Relaxed crystal structures

Mg5TeSe4 (I4/m), relaxed in r2SCAN+rVV10:
{"group": "I4/m", "cell": {"a": 8.777, "c": 5.57}, "sites": [["Te", "2a", 0, 0, 0], ["Se", "8h", 0.198, 0.3977, 0], ["Mg", "2b", 0, 0, 0.5], ["Mg", "8h", 0.3136, 0.1061, 0]]}

Mg4TeSe3 (P3m1), relaxed in r2SCAN+rVV10:
{"group": "P3m1", "cell": {"a": 4.295, "c": 13.9}, "sites": [["Te", "1a", 0, 0, 0], ["Mg", "1b", "1/3", "2/3", 0.0798], ["Se", "1b", "1/3", "2/3", 0.2647], ["Mg", "1a", 0, 0, 0.3197], ["Se", "1a", 0, 0, 0.5046], ["Mg", "1b", "1/3", "2/3", 0.5596], ["Se", "1b", "1/3", "2/3", 0.7446], ["Mg", "1a", 0, 0, 0.7991]]}

Mg3ZnTeSe3 (P3m1), relaxed in r2SCAN+rVV10:
{"group": "P3m1", "cell": {"a": 4.237, "c": 13.723}, "sites": [["Te", "1a", 0, 0, 0], ["Zn", "1b", "1/3", "2/3", 0.0683], ["Se", "1b", "1/3", "2/3", 0.2473], ["Mg", "1a", 0, 0, 0.3041], ["Se", "1a", 0, 0, 0.4919], ["Mg", "1b", "1/3", "2/3", 0.5501], ["Se", "1b", "1/3", "2/3", 0.7378], ["Mg", "1a", 0, 0, 0.7954]]}

Mg4TeSe3 (Pmn21), relaxed in r2SCAN+rVV10:
{"group": "Pmn2_1", "cell": {"a": 4.282, "b": 17.232, "c": 6.007}, "sites": [["Te", "2a", 0, 0.069, 0.985], ["Se", "2a", 0, 0.3209, -0.0129], ["Se", "2a", 0, 0.5604, -0.0141], ["Se", "2a", 0, 0.7989, -0.0105], ["Mg", "2a", 0, 0.9264, 0.7696], ["Mg", "2a", 0, 0.6804, 0.7286], ["Mg", "2a", 0, 0.4406, 0.7294], ["Mg", "2a", 0, 0.2023, 0.7282]]}

Mg5TeSe2S2 (I-4m2), relaxed in r2SCAN+rVV10:
{"group": "I-4m2", "cell": {"a": 4.199, "c": 29.331}, "sites": [["Te", "2a", 0, 0, 0], ["S", "4e", 0, 0, 0.3952], ["Se", "4e", 0, 0, 0.1997], ["Mg", "4f", 0, 0.5, 0.0596], ["Mg", "4f", 0, 0.5, 0.6496], ["Mg", "2c", 0, 0.5, 0.25]]}

Mg4CdTeSe4 (Imm2), relaxed in r2SCAN+rVV10:
{"group": "Imm2", "cell": {"a": 4.288, "b": 21.5, "c": 6.011}, "sites": [["Te", "2a", 0, 0, 0.985], ["Cd", "2b", 0, 0.5, 0.7805], ["Se", "4d", 0, 0.3933, 0.0033], ["Se", "4d", 0, 0.2034, -0.0001], ["Mg", "4d", 0, 0.1088, 0.7397], ["Mg", "4d", 0, 0.2991, 0.7398]]}

Mg4TeSe2S (Pmm2), relaxed in r2SCAN+rVV10:
{"group": "Pmm2", "cell": {"a": 4.232, "b": 25.787, "c": 5.872}, "sites": [["Te", "1a", 0, 0, 0], ["Te", "2h", 0.5, 0.0959, 0.5024], ["Se", "2g", 0, 0.1844, 0.0065], ["Se", "2h", 0.5, 0.2671, 0.5048], ["Se", "2g", 0, 0.3472, 0.0016], ["S", "2h", 0.5, 0.4259, 0.5002], ["S", "1b", 0, 0.5, -0.0017], ["Mg", "1c", 0.5, 0, 0.2933], ["Mg", "2g", 0, 0.0972, 0.7953], ["Mg", "2h", 0.5, 0.1864, 0.2513], ["Mg", "2g", 0, 0.2652, 0.7525], ["Mg", "2h", 0.5, 0.3488, 0.2537], ["Mg", "2g", 0, 0.426, 0.731], ["Mg", "1d", 0.5, 0.5, 0.2314]]}

Mg9Te2Se5S2 (Pmn21), relaxed in r2SCAN:
{"group": "Pmn2_1", "cell": {"a": 4.239, "b": 38.674, "c": 5.907}, "sites": [["Te", "2a", 0, 0.0327, 0], ["Te", "2a", 0, 0.9042, 0.0004], ["Se", "2a", 0, 0.1554, 0.0048], ["Se", "2a", 0, 0.7898, 0.0035], ["Se", "2a", 0, 0.2639, 0.0025], ["Se", "2a", 0, 0.6811, 0.0022], ["Se", "2a", 0, 0.3731, 0.0003], ["S", "2a", 0, 0.5748, -0.0014], ["S", "2a", 0, 0.4753, 0.9956], ["Mg", "2a", 0, 0.9685, 0.7911], ["Mg", "2a", 0, 0.0974, 0.7919], ["Mg", "2a", 0, 0.8437, 0.7495], ["Mg", "2a", 0, 0.2094, 0.7503], ["Mg", "2a", 0, 0.7355, 0.751], ["Mg", "2a", 0, 0.3183, 0.7519], ["Mg", "2a", 0, 0.6264, 0.7527], ["Mg", "2a", 0, 0.4257, 0.7302], ["Mg", "2a", 0, 0.5253, 0.7312]]}

Mg9Te2Se5S2 (Pmn21), relaxed in r2SCAN+rVV10:
{"group": "Pmn2_1", "cell": {"a": 4.226, "b": 38.596, "c": 5.876}, "sites": [["Te", "2a", 0, 0.0328, -0.0004], ["Te", "2a", 0, 0.9041, 0], ["Se", "2a", 0, 0.1556, 0.0047], ["Se", "2a", 0, 0.7897, 0.0035], ["Se", "2a", 0, 0.264, 0.0025], ["Se", "2a", 0, 0.681, 0.0024], ["Se", "2a", 0, 0.3732, 0.0005], ["S", "2a", 0, 0.5747, 0.9991], ["S", "2a", 0, 0.4754, 0.9962], ["Mg", "2a", 0, 0.9685, 0.7925], ["Mg", "2a", 0, 0.0975, 0.793], ["Mg", "2a", 0, 0.8435, 0.7499], ["Mg", "2a", 0, 0.2096, 0.7504], ["Mg", "2a", 0, 0.7354, 0.7512], ["Mg", "2a", 0, 0.3185, 0.7523], ["Mg", "2a", 0, 0.6263, 0.753], ["Mg", "2a", 0, 0.4258, 0.73], ["Mg", "2a", 0, 0.5253, 0.7309]]}
